Relaxed point defects in HgZn3S4 (Pmn21)

Each is one defect in a periodic cell, named by the atoms that it adds and removes. Nearby atoms may have rearranged, and its site needn't be the most stable one. Unless it was free, the lattice is the bulk crystal's, which may come from another functional.

Au in place of one Zn atom (AuHg8S32Zn23, charge +1, atomic moments summing to 1.5 μB), loosely relaxed in r2SCAN:
64
Lattice="7.7884 6.7392 -6.4004 7.7884 -6.7392 -6.4004 -7.7884 6.7392 -6.4004" pbc="T T T"
S 5.959 4.432 -16.909
S 9.614 4.428 -16.912
Hg 3.9 5.64 -15.987
Zn 7.788 5.559 -16.025
S 2.059 2.291 -13.717
S 5.718 2.323 -13.701
S 9.859 2.322 -13.701
S 7.786 5.444 -13.696
S 2.069 9.052 -13.698
S 3.899 5.668 -13.448
Zn 1.955 4.46 -12.913
Zn 3.892 1.172 -12.837
Zn 11.684 1.171 -12.838
Zn 5.834 4.487 -12.838
Zn 9.74 4.486 -12.841
Zn 3.905 7.926 -12.833
Zn 1.957 11.213 -12.848
Hg 7.788 1.212 -12.736
S -1.87 4.368 -10.601
S 1.853 4.376 -10.578
S 5.947 -2.319 -10.477
S 9.633 -2.32 -10.47
S 3.895 1.298 -10.501
S 11.68 1.295 -10.5
S 5.955 4.427 -10.5
S 9.62 4.427 -10.503
S 3.888 8.022 -10.499
S -0.002 1.073 -10.255
S -0.003 7.878 -10.256
S 7.788 1.09 -10.21
Zn 7.79 -1.175 -9.635
Hg 3.886 -1.103 -9.602
Zn -1.943 2.228 -9.633
Zn 1.941 2.227 -9.632
Zn 5.845 2.265 -9.625
Zn 9.731 2.266 -9.628
Hg 3.887 5.628 -9.605
Zn 7.788 5.572 -9.621
Zn -1.971 9.025 -9.627
Zn 1.965 9.021 -9.626
Au -0.029 5.509 -9.51
S 5.728 -4.453 -7.323
S 7.786 -1.285 -7.299
S -2.052 2.332 -7.307
S 2.054 2.329 -7.307
S 5.72 2.314 -7.295
S 7.79 5.438 -7.295
S 3.882 -1.069 -7.058
S 0.012 5.51 -7.098
S -3.89 5.659 -7.062
S 3.895 5.659 -7.061
Zn 5.82 -2.28 -6.533
Hg 7.787 -5.648 -6.407
Hg 0.001 1.1 -6.408
Hg 7.789 1.11 -6.409
Zn 3.886 1.185 -6.432
Zn -1.974 4.479 -6.399
Zn 1.988 4.471 -6.391
Zn 5.837 4.476 -6.445
S 3.898 1.281 -4.097
S 0 1.074 -3.863
Hg 3.898 -1.112 -3.207
Zn -1.94 2.244 -3.248
Zn 1.938 2.244 -3.242

Au in place of one Zn atom (AuHg8S32Zn23, charge +3), loosely relaxed in r2SCAN:
64
Lattice="7.7884 6.7392 -6.4004 7.7884 -6.7392 -6.4004 -7.7884 6.7392 -6.4004" pbc="T T T"
S 5.978 4.447 -16.891
S 9.687 4.452 -16.919
Zn 7.854 5.465 -15.968
S 9.881 2.31 -13.753
S 1.999 2.337 -13.688
S 5.796 2.307 -13.677
S 7.877 5.385 -13.675
S 2.096 9.037 -13.698
S 3.991 5.674 -13.514
Zn 3.893 1.179 -13.382
Zn 11.7 1.193 -12.875
Zn 5.874 4.477 -12.876
Zn 2.042 4.574 -12.936
Hg 7.887 1.086 -12.818
Zn 9.812 4.424 -12.819
Hg 0.072 7.797 -12.791
Zn 3.91 7.894 -12.815
Zn 1.986 11.184 -12.846
S 9.644 -2.336 -10.578
S 11.525 1.266 -10.556
S -1.322 4.105 -10.574
S 1.929 4.86 -10.61
S 5.977 -2.296 -10.54
S 5.973 4.396 -10.541
S 9.629 4.368 -10.501
S 3.914 8.013 -10.507
S -0.417 0.853 -10.349
S 7.762 1.043 -10.288
S -0.02 7.946 -10.274
Au 0.791 2.854 -10.19
Zn 7.825 -1.209 -9.671
Zn 7.792 5.565 -9.677
Zn 1.977 9 -9.677
Hg 11.689 -1.109 -9.644
Zn -2.222 2.148 -9.566
Zn 9.675 2.207 -9.598
Zn 0.026 5.791 -9.586
Zn -1.909 9.083 -9.604
Hg 4.074 5.664 -9.479
Zn 6.217 2.45 -9.437
Hg 3.931 -1.517 -9.339
S 2.691 1.847 -9.227
S 5.734 -4.449 -7.388
S 7.857 -1.276 -7.368
S 2.156 2.209 -7.264
S -2.064 2.323 -7.289
S 0.067 5.436 -7.311
S 7.841 5.363 -7.35
S 5.759 2.297 -7.244
S -3.843 5.655 -7.01
S 3.978 5.656 -7.011
S 4.027 -1.155 -6.899
Hg 7.709 -5.759 -6.52
Zn 6.033 -2.363 -6.461
Zn -1.867 4.477 -6.463
Zn 2.04 4.508 -6.495
Hg -0.094 1.003 -6.439
Zn 5.9 4.465 -6.397
Zn 4.018 1.086 -6.34
S 3.941 1.297 -4.035
S 0.031 1.064 -3.898
Zn -1.915 2.245 -3.315
Zn 1.914 2.294 -3.252
Hg 3.576 -0.983 -3.093

Au in place of one Zn atom (AuHg8S32Zn23, charge -1), loosely relaxed in r2SCAN:
64
Lattice="7.7884 6.7392 -6.4004 7.7884 -6.7392 -6.4004 -7.7884 6.7392 -6.4004" pbc="T T T"
S 5.937 4.419 -16.921
S 9.607 4.429 -16.895
Zn 7.751 5.582 -16.041
Hg 3.916 5.673 -16.008
S 2.055 2.306 -13.691
S 5.739 2.324 -13.704
S 9.856 2.312 -13.702
S 7.785 5.43 -13.691
S 2.061 9.046 -13.69
S 3.917 5.673 -13.467
Zn 3.908 1.166 -12.854
Zn 1.954 4.5 -12.902
Hg 7.787 1.094 -12.798
Zn 11.702 1.187 -12.84
Zn 5.84 4.482 -12.821
Zn 9.738 4.475 -12.837
Hg -0.011 7.838 -12.78
Zn 3.899 7.918 -12.806
Zn 1.946 11.212 -12.827
Hg 0.003 1.102 -12.665
S 4.066 1.203 -10.561
S 1.795 4.659 -10.618
S 5.969 -2.325 -10.507
S 11.679 1.316 -10.507
S -1.832 4.412 -10.498
S 5.96 4.432 -10.49
S 9.612 4.429 -10.5
S 3.909 8.054 -10.483
S 9.63 -2.301 -10.448
S 7.843 1.082 -10.253
S -0.02 1.056 -10.199
S -0.016 7.861 -10.239
Zn 5.895 2.251 -9.652
Zn 7.776 -1.168 -9.637
Hg 3.879 -1.097 -9.587
Zn -1.913 2.221 -9.645
Zn 9.752 2.276 -9.624
Hg -3.886 5.602 -9.592
Zn -0.031 5.6 -9.624
Hg 3.872 5.616 -9.578
Zn 7.786 5.568 -9.611
Zn -1.947 9.026 -9.628
Zn 1.953 9.011 -9.638
Au 2.329 2.577 -9.527
S 5.752 -4.433 -7.304
S 7.761 -1.282 -7.314
S -2.071 2.307 -7.302
S 5.727 2.301 -7.309
S 0.011 5.438 -7.289
S 7.792 5.451 -7.286
S 2.07 2.309 -7.126
S -3.893 5.639 -7.054
S 3.894 -1.085 -7.034
S 3.896 5.667 -7.034
Zn 5.84 4.467 -6.455
Zn 5.831 -2.277 -6.432
Hg -0.001 1.097 -6.409
Zn 3.904 1.169 -6.378
Zn -1.945 4.464 -6.434
Zn 1.962 4.471 -6.377
S 3.909 1.274 -4.046
S 0.002 1.069 -3.833
Zn -1.923 2.265 -3.234
Zn 1.941 2.252 -3.22

Au in place of one Zn atom (AuHg8S32Zn23, atomic moments summing to 0.8 μB), loosely relaxed in r2SCAN:
64
Lattice="7.7884 6.7392 -6.4004 7.7884 -6.7392 -6.4004 -7.7884 6.7392 -6.4004" pbc="T T T"
S 5.945 4.467 -16.918
S 9.644 4.456 -16.926
Zn 7.799 5.549 -16.04
Hg 3.893 5.647 -15.979
S 2.069 2.281 -13.716
S 5.734 2.324 -13.712
S 9.858 2.323 -13.712
S 7.793 5.436 -13.704
S 2.083 9.052 -13.715
S 3.895 5.656 -13.439
Zn 1.945 4.454 -12.898
Zn 1.973 11.212 -12.859
Hg 0.01 1.084 -12.792
Hg 7.797 1.143 -12.772
Zn 3.916 1.168 -12.846
Zn 11.676 1.166 -12.849
Zn 5.841 4.475 -12.839
Zn 9.749 4.476 -12.847
Hg 0.009 7.88 -12.776
Zn 3.903 7.916 -12.83
S -1.853 4.324 -10.6
S 1.853 4.323 -10.571
S 5.956 -2.332 -10.468
S 9.641 -2.333 -10.46
S 3.925 1.286 -10.51
S 11.671 1.287 -10.512
S 5.956 4.439 -10.501
S 9.638 4.437 -10.508
S 3.882 8.025 -10.498
S -0.004 7.925 -10.27
S 0.008 1.061 -10.247
S 7.8 1.091 -10.222
Zn -1.933 9.05 -9.651
Zn 7.798 -1.176 -9.636
Hg 3.906 -1.097 -9.597
Zn -1.945 2.213 -9.638
Zn 1.962 2.206 -9.634
Zn 5.861 2.273 -9.639
Zn 9.738 2.273 -9.639
Hg -3.837 5.622 -9.619
Hg 3.85 5.62 -9.616
Zn 7.799 5.569 -9.632
Zn 1.936 9.038 -9.648
Au -0.016 5.484 -9.547
S 5.736 -4.465 -7.321
S 7.794 -1.275 -7.302
S -2.051 2.313 -7.307
S 2.075 2.31 -7.303
S 5.724 2.32 -7.316
S 7.798 5.433 -7.305
S 3.901 -1.08 -7.053
S 0.026 5.465 -7.102
S -3.866 5.652 -7.067
S 3.89 5.652 -7.066
Zn 5.844 -2.288 -6.521
Zn 5.836 4.477 -6.45
Hg 0.011 1.095 -6.416
Zn 3.909 1.175 -6.429
Zn -1.944 4.461 -6.395
Zn 1.982 4.455 -6.385
S 3.914 1.286 -4.096
S 0.004 1.071 -3.866
Zn -1.944 2.235 -3.244
Zn 1.951 2.234 -3.24

Au in place of one Zn atom (AuHg8S32Zn23, charge +2, atomic moments summing to 0.7 μB), loosely relaxed in r2SCAN:
64
Lattice="7.7884 6.7392 -6.4004 7.7884 -6.7392 -6.4004 -7.7884 6.7392 -6.4004" pbc="T T T"
S 9.647 4.45 -16.875
S 5.872 4.496 -16.896
Zn 7.765 5.435 -15.983
Hg 3.867 5.757 -15.958
S 2.065 2.24 -13.761
S 5.708 2.309 -13.709
S 9.857 2.291 -13.71
S 7.795 5.411 -13.664
S 2.094 9.069 -13.708
S 3.848 5.626 -13.402
Zn 1.89 4.418 -13.015
Zn 5.817 4.469 -12.866
Zn 9.762 4.452 -12.854
Hg 0.039 1.02 -12.824
Hg 7.78 1.13 -12.801
Zn 3.899 1.182 -12.801
Zn 11.687 1.206 -12.79
Zn 3.872 7.877 -12.84
Zn 1.916 11.199 -12.797
S 1.282 4.144 -10.72
S -0.786 4.308 -10.573
S 9.661 -2.292 -10.508
S 3.875 1.314 -10.481
S 11.763 1.427 -10.476
S 5.915 4.411 -10.528
S 9.618 4.428 -10.517
S 3.878 8.061 -10.502
S 5.894 -2.316 -10.435
S -0.065 8.095 -10.446
S 0.004 0.899 -10.276
S 7.803 1.123 -10.264
Zn 7.782 -1.157 -9.77
Zn 1.87 2.101 -9.638
Zn -1.782 2.155 -9.582
Zn 5.836 2.256 -9.633
Zn 9.756 2.281 -9.619
Zn 7.76 5.538 -9.647
Zn 1.935 9.039 -9.633
Zn -2.012 9.108 -9.636
Hg 3.875 -1.064 -9.496
Hg 4.213 5.853 -9.449
Au -0.283 6.264 -9.046
S 7.827 -1.239 -7.442
S 5.765 -4.446 -7.254
S 2.052 2.249 -7.331
S -2.064 2.269 -7.298
S 5.68 2.333 -7.324
S 7.77 5.386 -7.316
S -0.056 5.301 -6.974
S -3.914 5.647 -6.997
S 3.873 5.673 -7.013
S 3.973 -1.134 -6.935
Zn 5.986 -2.258 -6.554
Hg 7.778 1.131 -6.584
Zn 3.899 1.141 -6.462
Hg -0.003 1.065 -6.368
Zn 2.014 4.372 -6.428
Zn 5.823 4.468 -6.414
Zn -2.074 4.365 -6.332
S 3.887 1.32 -4.129
S -0.024 1.066 -3.838
Zn 1.91 2.286 -3.28
Zn -1.938 2.277 -3.194
Hg 3.509 -0.848 -3.02
